Relaxed crystal structures

Bi2O2(SO4) (P21/c), relaxed in r2SCAN:
{"group": "P2_1/c", "cell": {"a": 8.057, "b": 8.941, "c": 8.339, "beta": 108.55}, "sites": [["Bi", "4e", -0.0572, 0.3425, 0.0934], ["Bi", "4e", 0.3227, 0.2071, 0.4604], ["S", "4e", 0.3083, 0.922, 0.1506], ["O", "4e", 0.0634, 0.0908, 0.4018], ["O", "4e", 0.2078, 0.2959, 0.2138], ["O", "4e", 0.3171, 1.0304, 0.0213], ["O", "4e", 0.3869, 0.5167, -0.1744], ["O", "4e", 0.1209, 0.8846, 0.1257], ["O", "4e", 0.4018, 0.7834, 0.1369]]}

Sr3Bi2O (Cmcm), relaxed in r2SCAN:
{"group": "Cmcm", "cell": {"a": 3.914, "b": 25.778, "c": 7.402}, "sites": [["Sr", "4c", 0, 0.2047, 0.25], ["Sr", "8f", 0, 0.4053, 0.5012], ["Bi", "4c", 0, 0.0019, 0.25], ["Bi", "4c", 0, 0.819, 0.25], ["O", "4c", 0, 0.6491, 0.25]]}

Sr3Bi2O (Pbam), relaxed in r2SCAN:
{"group": "Pbam", "cell": {"a": 12.123, "b": 12.566, "c": 4.889}, "sites": [["Sr", "4g", 0.2539, 0.2343, 0], ["Sr", "4h", 0.0344, 0.1676, 0.5], ["Sr", "4h", 0.3216, 0.0237, 0.5], ["Bi", "4g", 0.1212, -0.0306, 0], ["Bi", "4g", 0.5103, 0.1217, 0], ["O", "4h", 0.2277, 0.189, 0.5]]}

TlBi2O6 (P42/mnm), relaxed in r2SCAN:
{"group": "P4_2/mnm", "cell": {"a": 5.035, "c": 10.33}, "sites": [["Tl", "2a", 0, 0, 0], ["Bi", "4e", 0, 0, 0.3328], ["O", "4f", 0.3136, 0.3136, 0], ["O", "8j", 0.3026, 0.3026, 0.3264]]}

TlBi2O6 (P-31m), relaxed in r2SCAN:
{"group": "P-31m", "cell": {"a": 5.665, "c": 4.729}, "sites": [["Tl", "1a", 0, 0, 0], ["Bi", "2d", "1/3", "2/3", 0.5], ["O", "6k", 0.3494, 0, 0.2636]]}
